Relaxed surfaces of IrFeMn2 (P3121)

Miller indices refer to the conventional cell with roughly a = 5.3 Å, c = 6.5 Å. A slab's termination, or an adsorbate's site, needn't be the most stable one. Unless it was free, the lattice is the bulk crystal's, which may come from another functional.

A (0001) slab (6 Fe, 6 Ir and 12 Mn atoms, net moment 0.3 μB), relaxed in r2SCAN with the first 8 atoms held:
24
Lattice="5.2811 0 0 -2.6134 4.6583 0 0 0 25.3303" pbc="T T F"
Mn 3.456 1.634 11.542
Fe 2.173 3.99 11.547
Ir 0.811 1.624 11.604
Mn -0.48 3.957 11.633
Mn 2.21 2.521 13.697
Fe 0.824 0.179 13.773
Ir 3.529 0.188 13.791
Mn -0.433 2.499 13.831
Mn 2.322 2.329 7.009
Mn -0.307 2.313 7.215
Fe -1.612 4.624 7.269
Ir 3.666 0.02 7.369
Mn 2.166 0.884 9.353
Ir -1.781 3.201 9.361
Fe -0.453 0.818 9.477
Mn 0.858 3.167 9.464
Mn 2.096 1.014 15.901
Ir -1.863 3.365 15.944
Fe 4.729 0.977 16.001
Mn 0.766 3.337 15.99
Ir 0.769 1.784 18.035
Fe 2.114 4.172 17.996
Mn 3.394 1.809 18.168
Mn -0.52 4.108 18.297

A (0001) slab (6 Fe, 6 Ir and 12 Mn atoms, net moment 0.5 μB), relaxed in r2SCAN with the first 8 atoms held:
24
Lattice="5.2811 0 0 -2.6134 4.6583 0 0 0 25.3329" pbc="T T F"
Mn 2.156 0.862 11.505
Ir -1.796 3.201 11.55
Fe 4.817 0.799 11.635
Mn 0.844 3.173 11.62
Mn 3.456 1.634 13.697
Fe 2.173 3.99 13.702
Ir 0.811 1.624 13.76
Mn -0.48 3.957 13.788
Mn 3.548 1.479 7.05
Mn -0.375 3.799 7.19
Fe 2.271 3.84 7.193
Ir 0.908 1.479 7.332
Mn 2.286 2.333 9.334
Ir 3.586 0.005 9.407
Mn -0.374 2.309 9.446
Fe -1.723 4.641 9.387
Fe 0.813 0.182 15.946
Mn 2.181 2.526 15.864
Ir 3.51 0.2 15.964
Mn -0.433 2.507 15.967
Ir 3.385 3.301 17.988
Mn 2.041 0.99 18.107
Fe 4.664 0.916 18.164
Mn 0.716 3.297 18.254

A (02-21) slab (18 Fe, 18 Ir and 36 Mn atoms, net moment 0.4 μB), relaxed in r2SCAN with the first 24 atoms held:
72
Lattice="5.3681 0 0 -2.517 13.7659 0 0 0 25.3114" pbc="T T F"
Mn 2.963 0.134 11.55
Mn 3.054 4.722 11.513
Fe 0.344 4.75 11.55
Ir 1.693 6.986 11.547
Ir -0.864 11.534 11.522
Mn 1.814 11.494 11.544
Mn 0.279 0.044 11.566
Ir 4.427 2.425 11.604
Mn 1.721 2.461 11.588
Fe -0.945 6.933 11.571
Mn 3.167 9.215 11.622
Fe 0.446 9.274 11.561
Ir 1.58 0.82 13.723
Fe 4.31 0.767 13.747
Fe 0.333 3.108 13.738
Mn 1.701 5.328 13.721
Ir -0.977 5.368 13.698
Mn 3.017 7.643 13.742
Mn 0.332 7.734 13.726
Mn 0.423 12.322 13.689
Fe 3.082 12.35 13.726
Mn 3.053 3.049 13.799
Ir 1.797 10.025 13.781
Mn -0.909 10.061 13.765
Mn 0.393 3.25 7.071
Mn 0.506 7.739 7.084
Mn -0.889 9.998 7.143
Mn 0.449 12.342 7.132
Mn -2.243 12.428 7.084
Mn 4.41 1.007 7.161
Fe 3.031 3.293 7.18
Fe 1.815 5.479 7.236
Ir -0.912 5.488 7.307
Fe 3.156 7.706 7.301
Ir 1.839 10.034 7.307
Ir 1.819 0.924 7.407
Ir 1.79 3.954 9.298
Mn 3.159 10.885 9.337
Ir 1.815 13.144 9.343
Mn 0.426 1.628 9.446
Fe 3.095 1.681 9.419
Mn 4.476 3.885 9.393
Mn 0.4 6.21 9.383
Mn 3.089 6.303 9.426
Ir -0.825 8.596 9.419
Mn 1.811 8.608 9.425
Fe 0.443 10.922 9.36
Fe -0.837 13.075 9.377
Mn 2.913 1.478 15.922
Mn 0.234 1.559 15.891
Mn 0.313 6.15 15.888
Fe 2.993 6.194 15.886
Ir -1.021 8.425 15.935
Fe 1.7 8.359 15.934
Fe 3.075 10.695 15.942
Mn -0.919 12.947 15.874
Ir 1.782 12.964 15.896
Ir 1.678 3.852 15.955
Mn 4.355 3.91 15.952
Mn 0.442 10.65 15.977
Ir 4.273 2.283 17.983
Ir 1.731 6.767 17.979
Ir -0.936 11.454 17.984
Fe 2.867 0.055 18.072
Fe 1.613 2.226 18.105
Fe 2.944 4.46 18.075
Mn -1.026 6.758 18.167
Mn 0.279 9.074 18.217
Mn 2.951 9.168 18.167
Mn 1.674 11.504 18.21
Mn -2.314 13.759 18.153
Mn 0.322 4.505 18.287

A (10-10) slab (18 Fe, 18 Ir and 36 Mn atoms), relaxed in r2SCAN with the first 24 atoms held:
72
Lattice="5.3681 0 0 0.2266 13.0778 0 0 0 27.387" pbc="T T F"
Mn 3.054 2.055 11.742
Mn 3.167 8.594 11.742
Fe 0.344 2.069 11.786
Fe 0.457 8.608 11.786
Fe 4.423 4.12 12.532
Ir 1.693 4.178 12.527
Ir 1.806 10.717 12.527
Fe 4.537 10.659 12.532
Fe 0.446 6.331 13.303
Mn 3.167 6.254 13.34
Mn 3.28 12.793 13.34
Fe 0.559 12.87 13.303
Mn 1.701 1.891 14.026
Ir 4.391 1.936 14.018
Mn 1.814 8.43 14.026
Ir 4.504 8.475 14.018
Mn 3.017 4.067 14.816
Mn 0.332 4.158 14.831
Mn 3.13 10.606 14.816
Mn 0.446 10.697 14.831
Ir 1.797 6.3 15.645
Mn 4.459 6.339 15.642
Ir 1.91 12.839 15.645
Mn 4.572 12.878 15.642
Mn 0.377 2.257 7.157
Mn 0.491 8.796 7.157
Fe 3.073 2.306 7.341
Fe 3.187 8.844 7.341
Fe 1.796 4.275 7.946
Fe 1.91 10.814 7.946
Ir 4.452 4.278 8.047
Ir 4.565 10.817 8.047
Fe 3.176 6.369 8.615
Fe 3.29 12.908 8.615
Mn 0.505 6.357 8.704
Mn 0.619 12.895 8.704
Ir 1.761 2.022 9.391
Ir 1.874 8.561 9.391
Mn 4.446 1.946 9.505
Mn 4.559 8.485 9.505
Mn 0.411 4.153 10.236
Mn 0.525 10.692 10.236
Mn 3.089 4.28 10.271
Mn 3.202 10.819 10.271
Mn 1.839 6.448 11.026
Mn 1.953 12.987 11.026
Ir 4.557 6.395 11.098
Ir 4.67 12.934 11.098
Mn 0.328 1.959 16.355
Fe 3.002 1.979 16.37
Mn 0.441 8.498 16.355
Fe 3.115 8.518 16.37
Fe 1.707 4.05 17.109
Ir 4.35 4.062 17.121
Fe 1.82 10.589 17.109
Ir 4.463 10.601 17.121
Mn 0.434 6.182 17.931
Fe 3.07 6.222 17.896
Mn 0.547 12.72 17.931
Fe 3.183 12.761 17.896
Ir 1.716 1.885 18.578
Ir 1.829 8.424 18.578
Mn 4.353 1.812 18.781
Mn 4.466 8.351 18.781
Mn 0.27 3.978 19.49
Mn 2.868 4.075 19.504
Mn 0.383 10.517 19.49
Mn 2.981 10.614 19.504
Ir 4.352 6.09 20.01
Ir 4.465 12.629 20.01
Mn 1.596 6.509 20.321
Mn 1.71 13.048 20.321

A (01-11) slab (18 Fe, 18 Ir and 36 Mn atoms, net moment 1.1 μB), relaxed in r2SCAN with the first 28 atoms held:
72
Lattice="5.3681 0 0 0.1075 15.8107 0 0 0 25.7644" pbc="T T F"
Fe 0.452 0.431 10.95
Fe 3.19 8.336 10.95
Mn 3.172 0.391 11.025
Mn 0.542 8.296 11.025
Fe 1.799 6.089 11.603
Ir 4.436 6.133 11.566
Ir 1.806 14.038 11.566
Fe 4.537 13.994 11.603
Mn 0.429 3.947 12.156
Fe 3.088 3.984 12.184
Fe 0.457 11.89 12.184
Mn 3.167 11.852 12.156
Ir 1.803 1.763 12.877
Mn 4.465 1.794 12.851
Mn 1.834 9.699 12.851
Ir 4.541 9.669 12.877
Mn 0.392 7.369 13.495
Mn 3.076 7.452 13.455
Mn 3.13 15.274 13.495
Mn 0.446 15.357 13.455
Mn 4.444 5.137 14.112
Ir 1.767 5.169 14.08
Mn 1.814 13.042 14.112
Ir 4.504 13.075 14.08
Fe 3.076 3.008 14.74
Fe 0.446 10.913 14.74
Mn 0.429 2.967 14.815
Mn 3.167 10.873 14.815
Mn 3.235 5.72 7.215
Fe 0.557 5.616 7.365
Fe 4.557 3.531 7.833
Ir 1.85 3.521 7.905
Fe 1.859 11.423 7.86
Ir 4.479 11.297 7.994
Mn 0.498 9.173 8.233
Mn 3.15 1.331 8.284
Fe 0.423 1.404 8.345
Fe 3.126 9.217 8.375
Mn 1.913 15.001 8.944
Ir 1.903 7.076 9.071
Mn 4.557 7.11 9.075
Ir 4.682 15.037 9.209
Mn 0.474 12.732 9.64
Mn 3.177 12.837 9.616
Mn 3.146 4.782 9.726
Mn 0.459 4.874 9.728
Ir 4.544 2.581 10.239
Ir 1.886 10.512 10.222
Mn 4.572 10.445 10.336
Mn 1.859 2.549 10.354
Fe 1.723 0.789 15.384
Ir 4.366 0.798 15.384
Ir 1.728 8.732 15.383
Fe 4.444 8.674 15.392
Mn 3.065 6.539 15.947
Fe 0.382 6.588 15.933
Mn 0.442 14.404 15.999
Fe 3.089 14.458 15.976
Ir 1.793 12.185 16.539
Mn 1.715 4.407 16.628
Ir 4.431 4.339 16.653
Mn 4.418 12.348 16.782
Mn 3.009 2.201 17.321
Mn 0.314 10.043 17.31
Mn 0.303 2.09 17.403
Mn 3.009 9.991 17.394
Ir 1.844 15.777 17.695
Ir 4.471 7.705 17.796
Mn 1.755 7.737 18.011
Mn 4.486 15.54 17.965
Fe 0.315 5.606 18.405
Mn 3.115 5.476 18.629
